Relaxed structures: Fm-3m Cu(111) on Pnma ThS2(001)

6 cells of Cu(111) on 1 of ThS2(001), with [1-21] along [010]; the film is strained by −2.0% and −4.0% in the plane and +1.8% along its normal. The learned potential PET-MAD placed the film on the substrate, for up to three pairs of terminations. DFT then relaxed up to 6 Å on each side of the interface, with the rest of the substrate held and the rest of the film rigid, and the same atoms of each slab alone.

The interface (36 Cu, 24 S and 12 Th atoms), relaxed in r2SCAN+rVV10:
72
Lattice="4.2853 0 0 0 7.2693 0 0 0 50.4" pbc="T T F"
S 1.069 3.367 6.817
S 3.211 6.24 7.539
Th 3.209 1.849 7.665
S 1.07 0.915 9.124
Th 1.063 5.428 9.218
S 3.211 3.477 9.868
S 3.213 7.063 11.304
Th 1.071 1.782 11.751
S 1.071 4.651 12.082
S 3.214 2.619 13.289
Th 3.214 5.446 13.707
S 1.071 0.209 14.113
S 1.071 3.844 15.57
Th 3.214 1.812 15.976
S 3.214 6.253 16.394
S 1.071 1.016 17.601
Th 1.071 5.458 18.019
S 3.214 3.425 18.425
S 3.214 7.06 19.882
Th 1.071 1.823 20.288
S 1.071 4.651 20.706
S 3.214 2.619 21.913
Th 3.214 5.446 22.331
S 1.071 0.209 22.737
S 1.071 3.844 24.194
Th 3.214 1.812 24.6
S 3.214 6.253 25.018
S 1.071 1.016 26.225
Th 1.071 5.443 26.601
S 3.214 3.418 27.035
S 3.215 7.089 28.447
Th 1.065 1.799 28.978
S 1.065 4.563 29.241
S 3.208 2.556 30.756
Th 3.209 5.402 30.754
S 1.114 7.267 31.287
Cu 2.626 2.611 33.086
Cu 0.451 1.363 33.191
Cu 2.595 0.145 33.282
Cu 0.508 3.8 33.313
Cu 0.456 6.18 33.325
Cu 2.624 4.987 33.503
Cu 3.997 0.167 35.342
Cu 1.843 1.386 35.285
Cu 3.981 2.568 35.296
Cu 1.868 3.768 35.425
Cu 4.044 5.005 35.452
Cu 1.867 6.238 35.455
Cu 3.272 1.37 37.439
Cu 1.138 0.179 37.469
Cu 1.133 2.574 37.457
Cu 3.299 3.786 37.468
Cu 1.165 5 37.507
Cu 3.3 6.225 37.494
Cu 2.55 0.161 39.564
Cu 0.407 1.373 39.564
Cu 2.55 2.584 39.564
Cu 0.407 3.796 39.564
Cu 2.55 5.007 39.564
Cu 0.407 6.219 39.564
Cu 3.962 0.155 41.628
Cu 1.819 1.366 41.628
Cu 3.962 2.578 41.628
Cu 1.819 3.789 41.628
Cu 3.962 5.001 41.628
Cu 1.819 6.213 41.628
Cu 1.09 0.154 43.699
Cu 3.233 1.366 43.699
Cu 1.09 2.578 43.699
Cu 3.233 3.789 43.699
Cu 1.09 5.001 43.699
Cu 3.233 6.212 43.699

The slab of Pnma ThS2(001) alone (24 S and 12 Th atoms), relaxed in r2SCAN+rVV10:
36
Lattice="4.2853 0 0 0 7.2693 0 0 0 38.4" pbc="T T F"
S 1.069 3.367 6.865
S 3.211 6.24 7.587
Th 3.209 1.849 7.713
S 1.07 0.915 9.172
Th 1.063 5.428 9.265
S 3.211 3.477 9.916
S 3.213 7.063 11.351
Th 1.071 1.782 11.798
S 1.071 4.651 12.129
S 3.214 2.619 13.337
Th 3.214 5.446 13.755
S 1.071 0.209 14.161
S 1.071 3.844 15.617
Th 3.214 1.812 16.023
S 3.214 6.253 16.441
S 1.071 1.016 17.649
Th 1.071 5.458 18.067
S 3.214 3.425 18.473
S 3.214 7.06 19.929
Th 1.071 1.823 20.335
S 1.071 4.651 20.753
S 3.214 2.619 21.961
Th 3.214 5.446 22.379
S 1.071 0.209 22.785
S 1.071 3.844 24.241
Th 3.214 1.812 24.647
S 3.214 6.253 25.065
S 1.071 1.016 26.273
Th 1.071 5.423 26.613
S 3.214 3.425 27.064
S 3.213 7.104 28.5
Th 1.071 1.794 29.113
S 1.07 4.56 29.249
Th 3.213 5.483 30.712
S 3.213 2.63 30.785
S 1.07 7.039 31.485

The strained slab of Fm-3m Cu(111) alone (36 Cu atoms), relaxed in r2SCAN+rVV10:
36
Lattice="4.2853 0 0 0 7.2693 0 0 0 24" pbc="T T F"
Cu 2.585 0.154 6.783
Cu 0.443 1.366 6.783
Cu 2.585 2.578 6.784
Cu 0.443 3.789 6.784
Cu 2.585 5.001 6.783
Cu 0.443 6.212 6.783
Cu 4 0.154 8.857
Cu 1.857 1.366 8.858
Cu 4 2.578 8.858
Cu 1.858 3.789 8.858
Cu 4 5.001 8.858
Cu 1.857 6.212 8.857
Cu 1.16 0.155 10.951
Cu 3.303 1.366 10.951
Cu 1.16 2.578 10.951
Cu 3.303 3.789 10.951
Cu 1.16 5.001 10.951
Cu 3.303 6.212 10.951
Cu 2.542 0.154 13.036
Cu 0.399 1.366 13.036
Cu 2.542 2.578 13.036
Cu 0.399 3.789 13.036
Cu 2.542 5.001 13.036
Cu 0.399 6.212 13.036
Cu 3.954 0.148 15.1
Cu 1.811 1.36 15.1
Cu 3.954 2.571 15.1
Cu 1.811 3.783 15.1
Cu 3.954 4.995 15.1
Cu 1.811 6.206 15.1
Cu 1.082 0.148 17.171
Cu 3.225 1.359 17.171
Cu 1.082 2.571 17.171
Cu 3.225 3.783 17.171
Cu 1.082 4.994 17.171
Cu 3.225 6.206 17.171
